Relaxed structures: R-3m YOF(0001) on R-3m CaUO4(01-12)

2 cells of YOF(0001) on 1 of CaUO4(01-12), with [1-210] along [2-1-10]; the film is strained by +1.9% and −4.1% in the plane and +1.4% along its normal. The learned potential PET-MAD placed the film on the substrate, for up to three pairs of terminations. DFT then relaxed up to 6 Å on each side of the interface, with the rest of the substrate held and the rest of the film rigid, and the same atoms of each slab alone.

The interface (6 Ca, 12 F, 36 O, 6 U and 12 Y atoms), relaxed in r2SCAN+rVV10:
72
Lattice="3.8572 0 0 0 6.286 0 0 0 50.4" pbc="T T F"
O 1.937 2.618 6.908
O 3.853 5.2 7.017
Ca 1.928 0.322 7.786
U 3.85 3.437 7.797
O 0.003 1.591 8.483
O 1.924 4.394 8.658
O 3.855 3.753 10.078
O 1.927 0.228 10.198
Ca 3.855 1.531 10.919
U 1.925 4.672 10.903
O 1.927 2.833 11.619
O 0 5.576 11.759
O 1.929 4.998 13.168
O 0 1.436 13.327
Ca 1.929 2.736 14.025
U 0 5.879 14.025
O 0 4.035 14.724
O 1.929 0.473 14.883
O 0 6.182 16.292
O 1.929 2.619 16.451
U 1.929 0.776 17.149
Ca 0 3.919 17.149
O 1.929 5.219 17.847
O 0 1.657 18.006
O 1.929 1.08 19.421
O 0 3.807 19.569
U 0 1.968 20.274
Ca 1.929 5.112 20.266
O 0.001 0.128 20.976
O 1.929 2.862 21.127
O 0 2.274 22.536
O 1.931 5.01 22.701
Ca 0.002 0.01 23.406
U 1.929 3.175 23.394
O 1.929 1.368 24.136
O 0.004 4.018 24.284
F 0.002 0.141 25.695
F 1.932 3.326 25.821
Y 1.931 1.208 26.791
Y 0.003 4.353 26.768
O 0.003 2.21 27.355
O 1.931 5.382 27.358
O 1.931 1.257 29.065
O 0.003 4.395 29.064
Y 0.003 2.267 29.64
Y 1.931 5.408 29.638
F 0.003 0.181 30.71
F 1.931 3.325 30.712
F 0.003 2.36 32.06
F 1.932 5.503 32.06
Y 0.003 0.255 33.135
Y 1.931 3.398 33.135
O 1.931 1.267 33.709
O 0.002 4.41 33.709
O 0.003 0.268 35.428
O 1.932 3.411 35.428
Y 1.932 1.279 36.004
Y 0.004 4.422 36.004
F 0.003 2.318 37.077
F 1.932 5.461 37.077
F 1.932 1.312 38.424
F 0.003 4.455 38.424
Y 3.856 2.371 39.51
Y 1.928 5.514 39.51
O 0.002 0.238 40.088
O 1.93 3.381 40.088
O 0.003 2.411 41.776
O 1.932 5.554 41.776
Y 0.002 0.273 42.364
Y 1.931 3.416 42.364
F 1.933 1.358 43.461
F 0.005 4.501 43.461

The strained slab of R-3m YOF(0001) alone (12 F, 12 O and 12 Y atoms), relaxed in r2SCAN+rVV10:
36
Lattice="3.8572 0 0 0 6.286 0 0 0 32" pbc="T T F"
F 0.005 0.155 7.123
F 1.934 3.298 7.123
Y 1.933 1.239 8.218
Y 0.004 4.382 8.218
O 0.004 2.244 8.8
O 1.933 5.387 8.8
O 1.933 1.277 10.486
O 0.004 4.42 10.486
Y 0.004 2.288 11.066
Y 1.933 5.431 11.066
F 0.004 0.203 12.14
F 1.933 3.346 12.14
F 0.003 2.38 13.5
F 1.931 5.523 13.5
Y 0.002 0.275 14.574
Y 1.931 3.418 14.574
O 1.931 1.287 15.148
O 0.002 4.43 15.148
O 0.003 0.288 16.867
O 1.932 3.431 16.867
Y 1.932 1.3 17.443
Y 0.003 4.443 17.443
F 0.003 2.339 18.516
F 1.932 5.482 18.516
F 1.931 1.332 19.863
F 0.003 4.475 19.863
Y 3.856 2.391 20.949
Y 1.927 5.534 20.949
O 0.002 0.258 21.527
O 1.93 3.401 21.527
O 0.003 2.432 23.215
O 1.931 5.575 23.215
Y 0.002 0.293 23.803
Y 1.93 3.436 23.803
F 1.933 1.379 24.901
F 0.004 4.521 24.901
